Relaxed structures: amorphous SiO2/HfO2 with an oxide layer of 75% Pr and 25% Ta

Each slab has the added oxide between SiO2 below and HfO2 above. Learned potentials melted, quenched and relaxed it. DFT then relaxed only its middle, for up to 12 steps.

A slab (Hf24O110Pr6Si24Ta2), relaxed in r2SCAN:
166
Lattice="10.5 0 0 0 10.5 0 0 0 30" pbc="T T F"
O 7.79 6.24 5.483
O 4.939 6.402 5.535
O 10.41 6.859 5.473
O 6.233 4.165 5.708
O 9.533 4.225 5.814
O 0.733 9.463 5.845
O 2.525 7.428 5.858
O 2.498 0.951 6.023
Si 6.339 5.727 6.038
O 10.414 1.648 6.13
O 7.831 2.153 6.105
Si 9.263 5.832 6.066
Si 0.988 7.881 6.194
O 5.089 1.95 6.267
Si 1.001 0.464 6.471
Si 9.294 2.764 6.539
Si 6.422 2.822 6.576
Si 3.802 6.824 6.65
Si 3.625 1.691 6.935
O 2.949 3.075 7.422
O 6.349 5.993 7.645
O 4.55 7.909 7.615
O 3.467 5.588 7.684
O 9.305 6.053 7.69
O 0.857 7.606 7.796
O 1.061 4.887 8.033
O 0.977 0.293 8.077
O 7.126 8.416 8.12
O 3.947 0.714 8.168
O 9.174 3.035 8.163
O 6.599 3.22 8.163
Si 2.572 4.368 8.296
Si 0.24 6.236 8.426
Si 5.906 7.375 8.35
O 9.079 9.995 8.809
O 6.504 0.295 8.913
Si 7.905 3.385 9.14
Si 7.565 9.588 9.139
Si 0.032 0.024 9.361
Si 4.977 0.598 9.459
O 2.799 4.317 9.905
O 5.699 7.078 9.915
O 8.379 4.626 10.016
O 10.378 6.418 9.963
O 10.387 1.486 10.119
O 7.8 2.144 10.199
O 5.053 1.898 10.444
O 4.411 9.912 10.419
O 7.339 9.007 10.633
O 0.454 9.564 10.62
O 5.293 4.477 10.922
Si 9.207 5.729 10.868
Si 9.051 1.64 11.05
Si 6.658 7.57 11.126
Si 3.702 4.713 11.212
O 8.012 6.685 11.333
Si 5.268 2.968 11.646
O 8.919 0.166 11.747
O 2.51 0.796 11.674
Si 3.45 10.02 11.744
O 2.644 8.607 11.917
O 3.194 6.025 11.951
Si 10.308 9.729 12.133
O 9.427 2.72 12.155
O 3.666 3.367 12.229
O 10.103 5.361 12.167
O 5.976 7.848 12.5
Pr 1.248 2.324 12.722
O 6.426 2.745 12.704
O 9.716 8.364 12.756
Si 2.679 7.289 12.861
O 4.398 10.151 13.112
O 0.419 0.156 13.334
O 1.278 6.912 13.53
Pr 7.511 9.357 13.469
O 8.365 4.964 13.84
Ta 9.839 6.49 13.767
Hf 8.206 2.903 13.865
O 3.721 7.686 14.069
O 7.962 1.041 14.394
Si 4.364 9.195 14.42
O 8.116 7.233 14.506
O 10.196 2.545 14.597
O 5.822 9.007 15.112
Hf 9.908 0.664 15.41
Ta 7.351 5.689 15.413
O 5.573 5.929 15.397
O 8.982 9.433 15.434
O 10.253 5.877 15.454
O 3.401 9.606 15.648
O 7.365 3.665 15.744
Pr 4.057 7.287 16.595
O 0.857 0.469 16.813
O 5.812 1.049 16.967
O 8.67 1.187 17.015
Pr 7.32 9.645 16.991
O 7.805 6.152 17.2
O 2.488 5.834 17.309
Hf 7.15 2.393 17.368
Pr 3.563 0.313 17.599
Pr 0.153 5.37 17.744
O 5.106 8.928 18.154
O 5.083 6.092 18.404
O 5.458 3.552 18.478
O 1.734 3.714 18.54
O 8.502 3.942 18.466
O 1.848 8.91 18.469
O 9.099 9.251 18.529
Hf 0.369 10.374 18.65
Hf 3.463 4.908 18.829
Hf 6.881 5.335 18.863
O 2.093 0.94 19.299
O 7.259 1.745 19.414
O 10.469 6.879 19.534
O 10.207 1.523 19.743
O 4.842 0.664 19.765
O 7.513 6.733 19.968
O 2.809 6.201 20.079
Hf 5.264 9.254 20.088
Hf 5.471 2.485 20.211
Hf 1.553 2.609 20.167
Hf 8.805 2.86 20.189
Hf 1.751 7.863 20.177
Hf 8.909 8.117 20.166
O 3.571 3.482 20.486
O 10.496 3.927 20.696
O 6.973 3.996 20.682
O 3.428 9.023 20.746
O 0.15 9.249 20.686
O 7.161 9.322 20.693
O 1.79 2.726 22.329
O 5.288 2.725 22.329
O 8.789 2.725 22.33
O 1.787 7.976 22.33
O 5.289 7.976 22.332
O 8.789 7.976 22.332
O 1.79 0.001 22.525
O 5.292 0 22.525
O 8.789 -0.001 22.529
O 8.79 5.249 22.529
O 1.793 5.251 22.522
O 5.289 5.25 22.526
Hf 0.041 4.137 22.813
Hf 3.54 4.136 22.814
Hf 7.038 4.137 22.814
Hf 0.04 9.386 22.817
Hf 3.54 9.388 22.814
Hf 7.039 9.386 22.819
Hf 1.791 1.473 23.912
Hf 5.29 1.471 23.912
Hf 8.79 1.472 23.914
Hf 1.791 6.721 23.912
Hf 5.289 6.721 23.915
Hf 8.791 6.721 23.915
O 0.041 0.324 24.339
O 3.541 0.325 24.339
O 7.039 0.324 24.343
O 0.041 2.763 24.283
O 3.54 2.765 24.285
O 7.036 2.764 24.285
O 0.043 5.572 24.338
O 3.541 5.574 24.341
O 7.038 5.575 24.339
O 0.04 8.011 24.287
O 3.536 8.015 24.284
O 7.039 8.014 24.29

A slab (Hf24O110Pr6Si24Ta2), relaxed in r2SCAN:
166
Lattice="10.5 0 0 0 10.5 0 0 0 30" pbc="T T F"
O 8.519 3.264 5.541
O 7.074 5.351 5.47
O 4.987 6.878 5.63
O 9.658 9.838 5.662
O 0.181 1.954 5.809
O 0.359 4.674 5.822
O 10.15 7.222 5.833
O 5.812 2.971 5.908
O 3.707 4.437 5.945
O 2.232 6.563 5.9
O 7.643 7.976 5.911
Si 7.146 3.866 6.138
Si 6.57 6.749 6.12
Si 9.993 3.36 6.232
Si 3.713 6.039 6.293
Si 9.18 8.419 6.337
Si 0.732 6.16 6.401
Si 0.029 0.477 6.461
O 3.584 1.677 6.553
Si 4.358 3.107 6.642
O 1.559 10.446 6.669
Si 2.772 0.63 7.512
O 6.54 6.491 7.709
O 9.819 3.483 7.844
O 7.267 3.893 7.763
O 9.779 0.637 7.905
O 3.912 6.239 7.897
O 0.684 6.24 8.031
O 9.44 8.628 7.956
O 3.672 9.899 8.113
O 4.418 3.445 8.212
O 2.139 1.494 8.74
Si 8.556 4.02 8.718
Si 5.299 6.483 8.721
O 8.817 5.601 9.041
Si 9.726 9.904 8.982
O 5.314 8.034 9.225
Si 10.356 6.057 9.385
Si 4.328 9.275 9.496
Si 4.628 3.897 9.729
O 5.336 5.363 9.864
O 8.372 9.6 9.902
O 0.428 10.34 9.971
O 8.315 3.201 10.063
O 0.586 4.83 10.124
Si 1.513 1.06 10.214
O 10.453 7.386 10.309
O 5.129 10.441 10.317
O 3.164 3.891 10.363
O 5.655 2.929 10.499
O 3.199 8.615 10.47
O 1.044 2.45 10.917
Si 1.661 3.968 10.928
Si 7.156 2.828 11.128
Si 7.929 8.683 11.2
O 2.456 0.365 11.328
O 7.578 7.14 11.322
O 7.331 1.232 11.393
Si 5.94 0.34 11.677
Si 2.659 9.316 11.829
Si 10.432 7.721 11.915
O 9.304 8.919 12.113
O 6.79 9.484 12.114
O 1.851 4.747 12.329
O 1.317 8.475 12.326
O 7.337 3.622 12.49
O 10.094 6.476 12.821
O 5.236 1.105 12.869
Pr 7.958 5.703 13.148
O 3.491 9.23 13.187
O 0.429 0.46 13.59
Pr 8.532 0.239 13.667
Si 1.603 4.415 13.88
O 0.141 3.61 14.024
O 2.541 3.073 14.195
Pr 5.085 2.654 14.607
Ta 0.841 1.901 14.709
O 8.793 8.838 14.837
Pr 1.98 8.981 14.836
O 6.188 4.762 14.874
O 1.706 5.579 14.969
O 2.313 0.721 15.418
O 6.874 1.192 15.385
O 9.585 1.431 15.502
O 8.943 6.185 15.508
Si 9.139 7.765 15.946
O 0.191 7.928 16.483
O 1.039 2.783 16.556
Hf 8.089 1.508 16.847
Pr 6.979 5.58 16.76
Pr 0.439 5.019 16.863
O 4.13 2.602 16.977
O 8.182 3.499 17.075
O 2.973 8.519 17.099
O 8.027 7.866 17.165
Hf 2.304 1.428 17.322
O 0.965 10.487 17.835
O 8.74 0.117 18.299
Hf 1.117 8.563 18.254
O 3.045 5.032 18.389
O 3.49 0.22 18.523
O 6.767 2.046 18.493
O 9.011 5.26 18.558
Hf 4.262 3.507 18.725
O 0.867 6.473 18.72
Hf 4.26 8.854 18.665
O 6.109 9.874 18.723
O 6.191 4.53 18.785
O 5.532 7.238 18.799
Hf 7.85 8.843 18.939
O 9.758 2.556 19.044
O 2.396 2.504 19.13
Ta 8.08 3.471 19.172
O 9.902 8.367 19.426
O 2.696 8.019 19.691
Hf 2.485 5.998 20.037
Hf 9.587 0.848 20.102
Hf 9.692 6.354 20.097
Hf 6.218 0.906 20.17
Hf 6.196 6.003 20.234
Hf 2.89 0.972 20.313
O 4.644 2.208 20.296
O 7.786 7.296 20.254
O 0.958 0.145 20.629
O 7.899 2.154 20.636
O 7.924 4.809 20.704
O 4.346 5.132 20.667
O 4.458 10.09 20.724
O 7.931 10.113 20.692
O 0.824 5.128 20.765
O 2.66 0.907 22.355
O 6.165 0.904 22.355
O 9.663 0.907 22.358
O 2.66 6.158 22.357
O 6.165 6.155 22.352
O 9.666 6.155 22.352
O 6.163 3.627 22.545
O 6.164 8.876 22.548
O 9.663 8.879 22.549
O 2.664 3.629 22.552
O 9.664 3.627 22.554
O 2.662 8.88 22.554
Hf 0.914 4.744 22.84
Hf 4.414 4.743 22.836
Hf 7.914 4.742 22.835
Hf 0.912 9.994 22.841
Hf 4.414 9.992 22.837
Hf 7.914 9.994 22.839
Hf 2.663 2.156 23.941
Hf 6.163 2.156 23.938
Hf 9.663 2.156 23.945
Hf 2.662 7.406 23.942
Hf 6.164 7.405 23.938
Hf 9.662 7.405 23.938
O 0.913 0.862 24.316
O 4.413 0.86 24.31
O 7.914 0.861 24.314
O 0.911 6.111 24.315
O 4.415 6.109 24.311
O 7.914 6.111 24.308
O 0.914 3.304 24.368
O 4.414 3.302 24.363
O 7.91 3.304 24.365
O 0.91 8.554 24.366
O 4.414 8.551 24.365
O 7.912 8.553 24.365

A slab (Hf24O110Pr6Si24Ta2), relaxed in r2SCAN:
166
Lattice="10.5 0 0 0 10.5 0 0 0 30" pbc="T T F"
O 1.726 0.815 5.5
O 8.563 4.352 5.553
O 8.873 7.211 5.633
O 9.904 9.843 5.621
O 4.494 1.259 5.699
O 7.326 1.817 5.824
O 9.898 2.016 5.858
O 2.766 3.223 5.881
O 5.592 3.574 6.105
Si 0.227 0.651 6.162
Si 2.967 1.622 6.192
Si 8.563 2.838 6.239
Si 8.208 5.837 6.209
O 6.58 5.995 6.162
Si 5.797 2.002 6.367
O 1.761 5.754 6.386
Si 9.53 8.482 6.449
Si 2.728 4.519 6.835
Si 5.654 4.928 6.97
O 0.451 7.987 7.003
O 4.114 5.325 7.096
Si 1.43 6.865 7.537
O 8.553 8.902 7.662
O 0.432 0.506 7.778
O 2.876 1.287 7.786
O 8.64 5.703 7.78
O 5.712 1.647 7.937
O 8.455 3.114 7.853
O 2.188 3.916 8.25
O 2.737 7.598 8.167
O 6.353 4.644 8.417
Si 7.969 4.474 8.627
Si 1.719 0.686 8.761
O 0.811 6.047 8.789
O 6.681 10.021 9.08
Si 8.082 9.222 9.159
Si 6.113 0.993 9.373
Si 1.789 4.953 9.437
O 2.126 9.791 9.372
Si 2.745 8.33 9.636
O 1.517 1.67 9.991
O 9.084 10.275 9.95
O 3.075 5.598 10.069
O 7.959 7.897 10.092
O 7.324 1.701 10.234
O 8.073 4.472 10.246
O 4.221 8.554 10.252
O 4.911 0.625 10.405
O 0.997 4.118 10.616
O 5.403 3.933 10.916
O 1.786 7.83 10.859
Si 8.602 0.975 10.951
Si 0.831 2.575 11.094
O 9.777 2.122 11.246
Si 6.791 4.571 11.313
Si 4.787 9.705 11.255
Si 7.231 7.669 11.523
O 6.614 6.199 11.592
O 6.233 8.964 11.744
Pr 3.394 4.303 11.879
Si 1.678 7.381 12.388
O 8.435 0.437 12.456
O 1.584 2.484 12.523
O 0.124 6.93 12.622
O 4.077 10.027 12.63
O 7.163 3.868 12.768
O 2.736 6.28 12.896
O 8.191 7.884 12.854
O 5.962 1.496 13.453
O 1.91 8.567 13.504
Si 6.067 3.077 13.736
O 4.485 3.497 13.745
Si 9.541 7.485 13.68
Pr 9.947 1.654 13.872
Pr 6.868 9.939 14.025
Pr 3.545 1.243 14.153
O 10.008 8.883 14.414
O 1.212 0.358 14.588
O 5.781 7.397 14.802
Si 1.092 9.264 14.767
O 9.32 6.429 14.865
Pr 3.436 7.082 15.091
O 8.245 1.093 15.273
O 6.549 3.415 15.25
O 4.975 10.339 15.378
O 9.635 3.368 15.537
O 1.423 5.314 15.718
Ta 10.124 5.12 16.083
O 1.784 8.617 16.058
Hf 6.271 6.449 16.442
O 3.023 1.723 16.505
Hf 7.8 2.618 16.477
O 4.542 5.54 16.518
O 7.975 5.178 16.752
O 6.975 8.57 17.017
O 4.28 8.159 17.166
Hf 5.401 9.918 17.168
O 6.892 0.872 17.55
Pr 2.783 4.682 17.948
O 10.329 5.157 17.925
Ta 2.624 1.376 18.247
O 1.292 2.804 18.29
O 9.012 2.865 18.351
O 6.66 3.402 18.414
O 1.82 6.762 18.434
Hf 2.717 8.56 18.419
O 1.401 10.259 18.384
O 6.588 6.526 18.527
O 3.957 10.401 18.468
Hf 7.832 8.314 18.843
Hf 8.119 4.925 18.858
O 3.878 2.569 19.047
O 9.151 6.974 19.139
O 8.954 9.957 19.099
Hf 7.978 1.327 19.22
O 4.337 5.059 19.682
Hf 0.442 6.407 19.926
O 3.869 7.994 19.9
Hf 0.196 3.128 19.998
Hf 5.446 3.343 20.021
Hf 0.275 10.303 20.103
Hf 5.297 6.735 20.15
O 9.513 4.737 20.303
O 1.593 1.359 20.445
O 1.556 4.759 20.393
O 1.091 8.407 20.366
O 9.56 1.472 20.469
O 6.598 1.606 20.516
O 6.801 4.918 20.532
O 6.776 8.31 20.459
O 0.322 3.143 22.156
O 5.572 3.143 22.162
O 0.32 6.644 22.158
O 5.57 6.645 22.163
O 0.32 10.143 22.157
O 5.569 10.144 22.163
O 2.851 3.144 22.356
O 8.099 3.144 22.36
O 2.849 6.643 22.357
O 8.097 6.647 22.36
O 2.848 10.144 22.357
O 8.097 10.145 22.36
Hf 1.737 1.394 22.64
Hf 6.986 1.395 22.648
Hf 1.738 4.892 22.641
Hf 6.987 4.895 22.646
Hf 1.736 8.393 22.641
Hf 6.984 8.395 22.65
Hf 4.323 3.142 23.747
Hf 9.575 3.144 23.744
Hf 4.32 6.642 23.747
Hf 9.573 6.644 23.744
Hf 4.32 10.143 23.747
Hf 9.573 10.143 23.744
O 0.368 1.395 24.112
O 5.617 1.393 24.12
O 0.369 4.892 24.112
O 5.617 4.893 24.117
O 0.368 8.394 24.115
O 5.616 8.394 24.122
O 3.175 1.395 24.17
O 8.428 1.395 24.173
O 3.176 4.894 24.171
O 8.429 4.896 24.172
O 3.175 8.394 24.169
O 8.428 8.396 24.173

A slab (Hf24O110Pr6Si24Ta2), relaxed in r2SCAN:
166
Lattice="10.5 0 0 0 10.5 0 0 0 29" pbc="T T F"
O 9.453 1.031 5.037
O 2.692 1.472 5.05
O 0.976 9.902 5.029
O 9.105 8.671 5.236
O 3.424 9.337 5.222
O 3.265 4.152 5.272
O 4.354 6.725 5.295
O 8.498 3.562 5.419
Si 9.963 10.041 5.548
Si 2.359 10.477 5.644
O 0.69 3.065 5.667
O 5.934 4.643 5.707
Si 9.647 2.476 5.832
Si 2.338 2.895 5.8
O 8.193 6.123 5.763
Si 4.397 5.188 5.91
Si 4.208 8.184 6.042
Si 7.524 4.675 6.147
O 5.645 8.907 6.321
Si 8.807 7.499 6.369
O 10.143 7.243 7.232
O 9.979 10.101 7.171
O 2.252 0.192 7.276
O 9.347 2.107 7.395
O 2.799 2.696 7.356
O 3.351 7.867 7.395
O 7.481 0.161 7.523
O 3.961 5.355 7.478
O 7.769 8.031 7.476
Si 6.704 9.219 7.506
O 7.533 4.379 7.733
Si 9.003 0.622 7.952
Si 2.952 1.328 8.221
Si 3.072 6.487 8.231
O 1.5 6.109 8.364
O 4.458 0.77 8.485
Si 0.125 6.86 8.705
O 5.906 9.119 8.916
Si 7.408 3.693 9.168
O 6.86 2.148 9.345
O 9.298 0.486 9.493
O 9.772 5.774 9.529
Si 4.858 10.138 9.587
O 2.272 1.677 9.668
O 0.164 8.158 9.658
O 3.497 6.798 9.797
O 8.846 3.5 9.876
O 6.316 4.647 9.906
O 3.805 3.701 10.205
O 3.577 9.381 10.169
O 1.074 3.99 10.332
Si 10.016 4.452 10.428
Si 2.362 3.019 10.607
O 5.563 0.348 10.877
Si 6.641 1.571 10.869
Si 5.206 4.078 10.942
Si 3.337 7.961 10.947
Si 9.49 0.686 11.077
Si 0.276 8.382 11.268
O 10.39 1.884 11.541
O 7.937 0.951 11.616
O 1.843 8.117 11.592
O 10.139 9.808 11.636
O 5.962 2.809 11.655
O 9.565 4.76 11.985
O 4.933 5.147 12.094
O 2.498 2.793 12.209
O 9.9 7.357 12.167
O 4.374 7.83 12.174
Si 9.967 6.006 13.027
O 1.026 5.547 13.276
Pr 0.022 2.9 13.55
Ta 5.224 6.371 13.501
O 4.543 1.671 13.648
Si 3.16 2.455 13.695
O 6.516 7.729 13.711
Pr 5.224 9.946 13.78
O 1.905 1.605 14.339
O 9.056 5.922 14.354
O 3.355 3.831 14.565
O 3.748 6.638 14.626
O 6.142 5.285 14.728
O 8.958 2.493 15.013
Ta 2.036 5.719 14.954
O 6.438 0.55 15.427
O 0.953 4.16 15.449
O 1.224 7.239 15.445
O 3.667 9.711 15.353
Hf 7.487 7.057 15.519
O 0.232 10.006 15.534
Pr 5.756 2.742 15.747
Hf 2.005 0.212 15.946
O 8.74 8.456 15.96
O 5.773 7.827 16.339
Pr 8.723 0.566 16.366
O 3.67 1.753 16.44
Pr 9.328 4.33 16.654
O 2.908 5.297 16.755
Hf 2.335 3.26 16.85
Hf 0.043 8.3 16.903
O 1.064 1.618 17.161
O 7.705 5.952 17.153
Hf 4.375 6.689 17.201
O 7.597 2.809 17.313
Pr 5.068 10.091 17.392
O 0.071 6.441 17.609
O 1.773 9.365 17.558
O 7.267 9.968 17.873
O 0.7 3.937 17.965
O 5.356 5.444 18.226
O 5.516 1.883 18.454
O 3.874 8.061 18.469
O 9.715 9.025 18.603
O 2.853 2.749 18.8
O 9.317 1.561 18.901
Hf 7.152 5.625 19.143
Hf 0.697 2.093 19.193
O 9.035 4.922 19.197
Hf 7.415 2.171 19.252
Hf 0.4 5.531 19.362
O 3.902 0.01 19.479
Hf 2.365 9.072 19.488
Hf 8.016 9.242 19.529
Hf 4.154 1.861 19.885
O 7.041 7.491 19.868
O 1.372 0.367 20.037
O 1.357 7.348 20.011
O 6.638 3.841 20.065
O 6.903 0.399 20.16
O 1.027 3.813 20.233
O 2.781 2.126 21.706
O 8.032 2.126 21.707
O 2.781 5.62 21.704
O 8.03 5.622 21.708
O 2.779 9.125 21.701
O 8.029 9.123 21.706
O 0.253 2.129 21.902
O 5.503 2.121 21.895
O 0.251 5.624 21.899
O 5.503 5.618 21.9
O 0.252 9.125 21.901
O 5.501 9.119 21.898
Hf 1.367 0.376 22.188
Hf 6.618 0.371 22.188
Hf 1.371 3.877 22.19
Hf 6.621 3.87 22.188
Hf 1.366 7.374 22.185
Hf 6.617 7.37 22.189
Hf 4.035 2.12 23.289
Hf 9.284 2.125 23.293
Hf 4.032 5.618 23.289
Hf 9.283 5.622 23.292
Hf 4.03 9.119 23.286
Hf 9.28 9.123 23.291
O 2.737 0.371 23.661
O 5.179 0.37 23.71
O 7.987 0.374 23.663
O 10.428 0.375 23.713
O 2.74 3.874 23.665
O 5.182 3.867 23.714
O 7.989 3.874 23.665
O 10.432 3.876 23.718
O 2.736 7.375 23.657
O 5.177 7.368 23.713
O 7.985 7.376 23.664
O 10.428 7.372 23.714

A slab (Hf24O110Pr6Si24Ta2), relaxed in r2SCAN:
166
Lattice="10.5 0 0 0 10.5 0 0 0 30" pbc="T T F"
O 9.097 1.572 5.457
O 8.231 4.339 5.546
O 7.171 6.848 5.548
O 8.261 9.441 5.603
O 0.413 10.182 5.847
Si 9.341 0.075 6.109
Si 8.939 3.014 6.249
O 5.529 4.785 6.218
Si 7.1 5.345 6.228
Si 7.196 8.347 6.235
O 3.192 10.084 6.199
O 5.653 8.899 6.253
O 5.599 0.946 6.432
O 2.897 3.779 6.671
O 10.487 3.394 6.76
Si 4.717 10.113 6.818
Si 1.708 10.411 6.83
O 1.726 1.472 7.269
O 7.702 2.66 7.273
Si 1.526 3.075 7.334
Si 4.393 4.19 7.276
Si 6.295 1.896 7.57
O 9.164 0.213 7.726
O 7.541 5.536 7.788
O 7.702 8.119 7.765
O 5.116 2.912 7.972
O 1.435 9.415 8.087
O 4.487 10.1 8.428
O 4.138 5.215 8.509
Si 7.386 6.855 8.731
O 6.744 0.899 8.762
O 1.603 3.578 8.867
Si 8.28 0.438 9.047
O 3.221 7.617 9.125
O 5.848 6.997 9.23
Si 2.062 8.727 9.423
Si 4.336 6.467 9.55
O 9.265 1.55 9.787
O 8.608 6.764 9.765
Si 4.188 10.409 9.993
O 8.097 9.819 10.235
O 2.65 9.993 10.254
O 4.348 1.458 10.417
Si 1.519 4.036 10.37
O 0.92 8.089 10.38
O 1.446 5.608 10.552
O 5.065 9.458 10.953
O 0.13 3.5 11.056
O 2.823 3.472 11.14
O 5.66 3.588 11.118
O 4.221 6.048 11.078
Si 9.543 2.288 11.178
Si 4.285 2.767 11.332
Si 8.482 6.564 11.356
Si 0.991 6.869 11.452
O 7.617 5.26 11.601
O 8.101 2.748 11.719
Si 7.945 9.379 11.799
O 7.641 7.804 11.913
Si 6.978 3.858 12.024
O 9.962 6.574 12.007
O 10.33 1.473 12.375
Si 5.221 9.466 12.584
O 9.336 9.628 12.596
O 6.765 10.067 12.69
O 1.851 7.08 12.79
O 4.245 2.604 12.932
O 4.283 0.078 13.27
Pr 4.281 6.004 13.322
O 4.969 8.081 13.278
Si 9.738 0.415 13.502
O 6.554 3.99 13.553
Pr 0.843 3.365 13.93
Si 4.067 1.476 14.072
O 9.27 4.434 14.206
O 8.652 1.202 14.281
O 2.504 1.588 14.536
O 0.374 10.421 14.51
O 2.549 4.765 14.638
Pr 0.483 8.002 14.584
O 6.358 6.119 15.036
Ta 7.705 4.488 15.135
O 8.593 8.283 15.146
O 5.013 1.685 15.338
Pr 7.013 0.638 15.738
O 2.198 9.248 15.91
O 0.57 2.517 15.989
O 0.467 6.305 16.016
O 6.039 8.979 15.953
Hf 1.577 0.64 16.081
Ta 7.234 7.513 16.094
O 7.69 2.983 16.183
Hf 2.015 5.247 16.481
O 8.318 5.77 16.49
O 3.329 6.646 16.965
Pr 4.131 9.172 17.349
O 2.935 0.972 17.618
O 8.241 0.316 17.784
Pr 9.55 2.36 17.817
O 0.462 0.308 17.904
O 3.174 4.049 17.89
O 0.64 4.532 17.944
O 5.766 7.246 17.909
O 8.236 7.868 17.872
O 5.596 0.744 17.967
O 5.711 4.045 18.163
Hf 9.524 5.985 18.244
O 0.289 7.732 18.257
Hf 4.407 2.349 18.39
O 8.626 4.234 18.447
Hf 4.516 5.697 18.392
Hf 9.532 9.377 18.532
O 2.753 9.252 19.304
Hf 1.759 0.608 19.542
Hf 6.881 0.543 19.57
Hf 1.706 4.088 19.625
O 2.876 5.98 19.607
Hf 6.876 7.692 19.638
Hf 7.119 4.07 19.683
Hf 1.639 7.609 19.716
O 8.006 2.226 19.754
O 2.937 2.316 19.794
O 8.129 6.103 19.789
O 0.446 2.38 19.901
O 5.594 9.327 20.032
O 8.145 9.374 19.958
O 5.534 2.321 20.09
O 0.345 5.832 20.102
O 5.583 5.89 20.123
O 0.346 9.479 20.141
O 1.486 0.62 21.738
O 6.738 0.627 21.744
O 1.488 4.123 21.739
O 6.738 4.117 21.744
O 1.488 7.621 21.743
O 6.737 7.622 21.744
O 4.21 0.623 21.934
O 9.459 0.621 21.933
O 4.21 4.121 21.937
O 9.46 4.123 21.936
O 4.211 7.621 21.938
O 9.459 7.622 21.937
Hf 0.074 2.372 22.22
Hf 5.328 2.372 22.23
Hf 0.075 5.873 22.225
Hf 5.324 5.87 22.227
Hf 0.075 9.372 22.224
Hf 5.325 9.373 22.225
Hf 2.738 0.62 23.323
Hf 7.991 0.621 23.328
Hf 2.738 4.119 23.326
Hf 7.99 4.12 23.328
Hf 2.739 7.62 23.327
Hf 7.989 7.621 23.327
O 1.444 2.372 23.693
O 6.695 2.374 23.707
O 9.138 2.37 23.748
O 1.444 5.872 23.7
O 6.695 5.873 23.7
O 1.444 9.375 23.698
O 3.885 9.371 23.749
O 6.695 9.375 23.698
O 3.886 2.369 23.752
O 3.886 5.87 23.752
O 9.137 5.871 23.751
O 9.137 9.372 23.751
